Relaxed surfaces of AgRuF7 (P21/c)

Miller indices refer to the conventional cell with roughly a = 8.3 Å, b = 5.5 Å, c = 12.2 Å, beta = 112.0°. A slab's termination, or an adsorbate's site, needn't be the most stable one. Unless it was free, the lattice is the bulk crystal's, which may come from another functional.

A (100) slab (8 Ag, 56 F and 8 Ru atoms), relaxed in HSE06+D4 with the first 58 atoms held:
72
Lattice="5.3487 0 0 0 11.8652 0 0 0 30.1836" pbc="T T F"
F 0.746 5.728 5.902
F 1.928 11.66 5.902
F 0.093 0.866 7.467
F 2.581 6.798 7.467
F 2.082 4.182 7.556
F 0.593 10.115 7.556
Ru 1.033 5.673 7.706
Ru 1.641 11.605 7.706
F 2.642 1.378 7.875
F 0.032 7.311 7.875
F 4.867 4.65 7.959
F 3.156 10.583 7.959
Ag 4.39 2.087 8.87
Ag 3.633 8.019 8.87
F 1.347 5.719 9.555
F 1.327 11.651 9.555
F 0.701 2.72 9.82
F 1.973 8.652 9.82
F 3.361 3.223 10.206
F 4.662 9.156 10.206
F 4.042 0.131 10.376
F 3.981 6.064 10.376
Ag 1.708 3.842 11.195
Ag 0.966 9.775 11.195
F 2.105 1.124 11.84
F 0.57 7.056 11.84
F 5.242 4.501 12.131
F 2.781 10.434 12.131
Ru 3.684 0.26 12.205
Ru 4.339 6.192 12.205
F 4.625 1.824 12.32
F 3.398 7.757 12.32
F 2.727 5.215 12.527
F 5.296 11.148 12.527
F 1.994 2.968 13.657
F 0.68 8.901 13.657
F 3.356 0.297 14.026
F 4.667 6.23 14.026
F 0.053 3.983 15.156
F 2.621 9.916 15.156
F 0.725 1.442 15.363
F 1.95 7.374 15.363
Ru 1.665 3.006 15.478
Ru 1.009 8.939 15.478
F 2.568 4.697 15.552
F 0.106 10.63 15.552
F 3.245 2.142 15.844
F 4.778 8.075 15.844
Ag 4.384 5.356 16.488
Ag 3.639 11.289 16.488
F 1.307 3.135 17.307
F 1.368 9.067 17.307
F 1.987 0.042 17.477
F 0.687 5.975 17.477
F 4.647 0.545 17.864
F 3.376 6.478 17.864
F 4.022 3.481 18.129
F 4.001 9.413 18.129
Ag 0.963 1.146 18.821
Ag 1.711 7.079 18.821
F 2.704 1.891 19.8
F 2.223 4.525 19.755
F 5.319 7.823 19.8
F 0.451 10.458 19.755
Ru 3.721 3.501 19.976
Ru 4.303 9.433 19.976
F 4.765 4.972 20.147
F 3.258 10.904 20.147
F 5.248 2.369 20.2
F 2.775 8.301 20.2
F 3.448 3.427 21.767
F 4.575 9.359 21.767

A (100) slab with CO added as an adsorbate (8 Ag, 1 C, 56 F, 1 O and 8 Ru atoms), relaxed in HSE06+D4 with the first 58 atoms held:
74
Lattice="5.3487 0 0 0 11.8652 0 0 0 30.1836" pbc="T T F"
F 0.746 5.728 5.902
F 1.928 11.66 5.902
F 0.093 0.866 7.467
F 2.581 6.798 7.467
F 2.082 4.182 7.556
F 0.593 10.115 7.556
Ru 1.033 5.673 7.706
Ru 1.641 11.605 7.706
F 2.642 1.378 7.875
F 0.032 7.311 7.875
F 4.867 4.65 7.959
F 3.156 10.583 7.959
Ag 4.39 2.087 8.87
Ag 3.633 8.019 8.87
F 1.347 5.719 9.555
F 1.327 11.651 9.555
F 0.701 2.72 9.82
F 1.973 8.652 9.82
F 3.361 3.223 10.206
F 4.662 9.156 10.206
F 4.042 0.131 10.376
F 3.981 6.064 10.376
Ag 1.708 3.842 11.195
Ag 0.966 9.775 11.195
F 2.105 1.124 11.84
F 0.57 7.056 11.84
F 5.242 4.501 12.131
F 2.781 10.434 12.131
Ru 3.684 0.26 12.205
Ru 4.339 6.192 12.205
F 4.625 1.824 12.32
F 3.398 7.757 12.32
F 2.727 5.215 12.527
F 5.296 11.148 12.527
F 1.994 2.968 13.657
F 0.68 8.901 13.657
F 3.356 0.297 14.026
F 4.667 6.23 14.026
F 0.053 3.983 15.156
F 2.621 9.916 15.156
F 0.725 1.442 15.363
F 1.95 7.374 15.363
Ru 1.665 3.006 15.478
Ru 1.009 8.939 15.478
F 2.568 4.697 15.552
F 0.106 10.63 15.552
F 3.245 2.142 15.844
F 4.778 8.075 15.844
Ag 4.384 5.356 16.488
Ag 3.639 11.289 16.488
F 1.307 3.135 17.307
F 1.368 9.067 17.307
F 1.987 0.042 17.477
F 0.687 5.975 17.477
F 4.647 0.545 17.864
F 3.376 6.478 17.864
F 4.022 3.481 18.129
F 4.001 9.413 18.129
Ag 0.963 1.134 18.826
Ag 1.711 7.05 18.857
F 2.175 4.43 19.716
F 2.728 1.835 19.789
F 5.284 7.819 19.779
F 0.468 10.451 19.753
Ru 3.702 3.467 19.969
Ru 4.305 9.444 19.971
F 5.255 2.374 20.209
F 4.7 4.969 20.163
F 2.758 8.354 20.194
F 3.284 10.931 20.154
F 3.408 3.393 21.76
F 4.586 9.352 21.765
C 1.466 6.295 21.864
O 1.245 6.054 22.935
